Relaxed surfaces of NiPt4 (R-3m)

Miller indices refer to the conventional cell with roughly a = 2.7 Å, c = 33.4 Å. A slab's termination, or an adsorbate's site, needn't be the most stable one. Unless it was free, the lattice is the bulk crystal's, which may come from another functional.

A (0001) slab (2 Ni and 8 Pt atoms, net moment 0.3 μB), relaxed in r2SCAN with the first 5 atoms held:
10
Lattice="2.742 0 0 -1.371 2.3746 0 0 0 34.2502" pbc="T T F"
Pt 0 1.583 5.874
Pt 0 0 8.226
Pt 1.371 0.792 10.591
Ni 0 1.583 12.638
Pt 0 0 14.686
Pt 1.371 0.792 17.063
Pt 0 1.583 19.414
Pt 0 0 21.794
Ni 1.371 0.792 23.828
Pt 0 1.583 25.867

A (0001) slab with H2O added as an adsorbate (2 H, 14 Ni, 1 O and 56 Pt atoms, net moment 0.6 μB), relaxed in r2SCAN with the first 35 atoms held:
73
Lattice="-1.371 7.1239 0 -6.855 2.3746 0 0 0 34.2502" pbc="T T F"
Pt -2.742 1.583 5.884
Pt -6.855 3.958 5.884
Pt -4.113 3.958 5.884
Pt -1.371 3.958 5.884
Pt -5.484 6.332 5.884
Pt -2.742 6.332 5.884
Pt -6.855 8.707 5.884
Ni -1.371 0.792 7.922
Ni -5.484 3.166 7.922
Ni -2.742 3.166 7.922
Ni -6.855 5.541 7.922
Ni -4.113 5.541 7.922
Ni -1.371 5.541 7.922
Ni -5.484 7.915 7.922
Pt 0 0 9.955
Pt -4.113 2.375 9.955
Pt -1.371 2.375 9.955
Pt -5.484 4.749 9.955
Pt -2.742 4.749 9.955
Pt -6.855 7.124 9.955
Pt -4.113 7.124 9.955
Pt -2.742 1.583 12.333
Pt -6.855 3.958 12.333
Pt -4.113 3.958 12.333
Pt -1.371 3.958 12.333
Pt -5.484 6.332 12.333
Pt -2.742 6.332 12.333
Pt -6.855 8.707 12.333
Pt -1.371 0.792 14.686
Pt -5.484 3.166 14.686
Pt -2.742 3.166 14.686
Pt -6.855 5.541 14.686
Pt -4.113 5.541 14.686
Pt -1.371 5.541 14.686
Pt -5.484 7.915 14.686
Pt -4.113 2.373 17.066
Pt -1.371 2.373 17.065
Pt -5.485 4.748 17.065
Pt -2.743 4.748 17.068
Pt -6.856 7.123 17.065
Pt -4.114 7.122 17.065
Pt -1.372 7.123 17.065
Ni -2.74 1.579 19.114
Ni -6.857 3.955 19.116
Ni -4.12 3.956 19.113
Ni -1.368 3.953 19.112
Ni -5.486 6.327 19.114
Ni -2.742 6.335 19.113
Ni -6.857 8.707 19.114
Pt -1.372 0.789 21.172
Pt -5.488 3.164 21.17
Pt -2.744 3.162 21.158
Pt -6.856 5.535 21.171
Pt -4.116 5.537 21.166
Pt -1.373 5.537 21.163
Pt -5.486 7.912 21.16
Pt -4.103 2.375 23.52
Pt -1.363 2.375 23.549
Pt -2.736 4.749 23.503
Pt -6.846 7.126 23.523
Pt -4.106 7.121 23.523
Pt -6.848 2.375 23.552
Pt -5.484 4.744 23.567
Pt -2.72 1.587 25.876
Pt -6.805 3.977 25.906
Pt -4.055 3.974 25.872
Pt -1.345 3.984 25.866
Pt -2.712 6.33 25.874
Pt -5.447 6.367 25.881
Pt -6.804 8.715 25.879
O -6.981 3.898 28.242
H -0.321 0.579 28.327
H -0.988 1.96 28.319

A (0001) slab with H2O added as an adsorbate (2 H, 14 Ni, 1 O and 56 Pt atoms, net moment 0.7 μB), relaxed in r2SCAN with the first 35 atoms held:
73
Lattice="-1.371 7.1239 0 -6.855 2.3746 0 0 0 34.2502" pbc="T T F"
Pt -2.742 1.583 5.874
Pt -6.855 3.958 5.874
Pt -4.113 3.958 5.874
Pt -1.371 3.958 5.874
Pt -5.484 6.332 5.874
Pt -2.742 6.332 5.874
Pt -6.855 8.707 5.874
Pt 0 0 8.226
Pt -4.113 2.375 8.226
Pt -1.371 2.375 8.226
Pt -5.484 4.749 8.226
Pt -2.742 4.749 8.226
Pt -6.855 7.124 8.226
Pt -4.113 7.124 8.226
Pt -1.371 0.792 10.591
Pt -5.484 3.166 10.591
Pt -2.742 3.166 10.591
Pt -6.855 5.541 10.591
Pt -4.113 5.541 10.591
Pt -1.371 5.541 10.591
Pt -5.484 7.915 10.591
Ni -2.742 1.583 12.638
Ni -6.855 3.958 12.638
Ni -4.113 3.958 12.638
Ni -1.371 3.958 12.638
Ni -5.484 6.332 12.638
Ni -2.742 6.332 12.638
Ni -6.855 8.707 12.638
Pt 0 0 14.686
Pt -4.113 2.375 14.686
Pt -1.371 2.375 14.686
Pt -5.484 4.749 14.686
Pt -2.742 4.749 14.686
Pt -6.855 7.124 14.686
Pt -4.113 7.124 14.686
Pt -1.371 0.791 17.065
Pt -5.484 3.166 17.065
Pt -2.742 3.166 17.065
Pt -6.855 5.541 17.065
Pt -4.113 5.54 17.065
Pt -1.371 5.54 17.066
Pt -5.484 7.915 17.066
Pt -2.742 1.583 19.42
Pt -6.855 3.958 19.417
Pt -4.112 3.957 19.419
Pt -1.371 3.958 19.419
Pt -5.484 6.333 19.42
Pt -2.742 6.333 19.42
Pt -6.854 8.707 19.42
Pt -4.116 2.374 21.807
Pt -1.372 2.374 21.796
Pt -5.483 4.749 21.795
Pt -2.742 4.748 21.8
Pt -6.854 7.12 21.805
Pt -4.11 7.126 21.805
Pt -1.37 7.121 21.797
Ni -1.35 0.803 23.84
Ni -5.505 3.179 23.84
Ni -2.739 3.166 23.832
Ni -6.855 5.515 23.84
Ni -4.117 5.539 23.83
Ni -1.372 5.539 23.831
Ni -5.482 7.911 23.835
Pt -2.746 1.584 25.876
Pt -6.855 3.961 25.907
Pt -4.108 3.956 25.875
Pt -1.372 3.961 25.875
Pt -5.481 6.334 25.876
Pt -2.745 6.327 25.874
Pt -6.853 8.701 25.874
H -0.762 0.816 28.55
H -6.093 3.191 28.55
O -6.855 3.783 28.533

A (0001) slab with NH3 added as an adsorbate (3 H, 1 N, 14 Ni and 56 Pt atoms, net moment 1 μB), relaxed in r2SCAN with the first 35 atoms held:
74
Lattice="-1.371 7.1239 0 -6.855 2.3746 0 0 0 34.2502" pbc="T T F"
Pt -2.742 1.583 5.884
Pt -6.855 3.958 5.884
Pt -4.113 3.958 5.884
Pt -1.371 3.958 5.884
Pt -5.484 6.332 5.884
Pt -2.742 6.332 5.884
Pt -6.855 8.707 5.884
Ni -1.371 0.792 7.922
Ni -5.484 3.166 7.922
Ni -2.742 3.166 7.922
Ni -6.855 5.541 7.922
Ni -4.113 5.541 7.922
Ni -1.371 5.541 7.922
Ni -5.484 7.915 7.922
Pt 0 0 9.955
Pt -4.113 2.375 9.955
Pt -1.371 2.375 9.955
Pt -5.484 4.749 9.955
Pt -2.742 4.749 9.955
Pt -6.855 7.124 9.955
Pt -4.113 7.124 9.955
Pt -2.742 1.583 12.333
Pt -6.855 3.958 12.333
Pt -4.113 3.958 12.333
Pt -1.371 3.958 12.333
Pt -5.484 6.332 12.333
Pt -2.742 6.332 12.333
Pt -6.855 8.707 12.333
Pt -1.371 0.792 14.686
Pt -5.484 3.166 14.686
Pt -2.742 3.166 14.686
Pt -6.855 5.541 14.686
Pt -4.113 5.541 14.686
Pt -1.371 5.541 14.686
Pt -5.484 7.915 14.686
Pt 0.001 -0.001 17.063
Pt -4.114 2.374 17.063
Pt -1.371 2.375 17.07
Pt -2.743 4.748 17.063
Pt -5.485 4.751 17.063
Pt -6.855 7.125 17.063
Pt -4.111 7.123 17.063
Ni -2.755 1.58 19.11
Ni -6.846 3.948 19.11
Ni -4.121 3.955 19.112
Ni -1.367 3.97 19.11
Ni -5.483 6.341 19.112
Ni -2.735 6.327 19.112
Ni -6.855 8.707 19.118
Pt -1.374 0.792 21.148
Pt -2.74 3.168 21.148
Pt -6.854 5.538 21.148
Pt -5.483 3.162 21.179
Pt -4.113 5.541 21.153
Pt -1.368 5.544 21.179
Pt -5.488 7.917 21.179
Pt -1.371 2.375 23.483
Pt -2.744 4.746 23.513
Pt -5.486 4.753 23.513
Pt -4.109 7.124 23.513
Pt -4.116 2.373 23.569
Pt -6.855 7.128 23.569
Pt -8.223 9.497 23.569
Pt -2.716 1.585 25.862
Pt -1.382 3.934 25.862
Pt -6.87 3.979 25.862
Pt -4.11 3.983 25.876
Pt -5.464 6.317 25.876
Pt -2.765 6.323 25.876
Pt -6.855 8.707 25.952
N -6.855 8.707 28.046
H -4.643 2.048 28.371
H -6.873 7.746 28.371
H -7.678 9.203 28.371
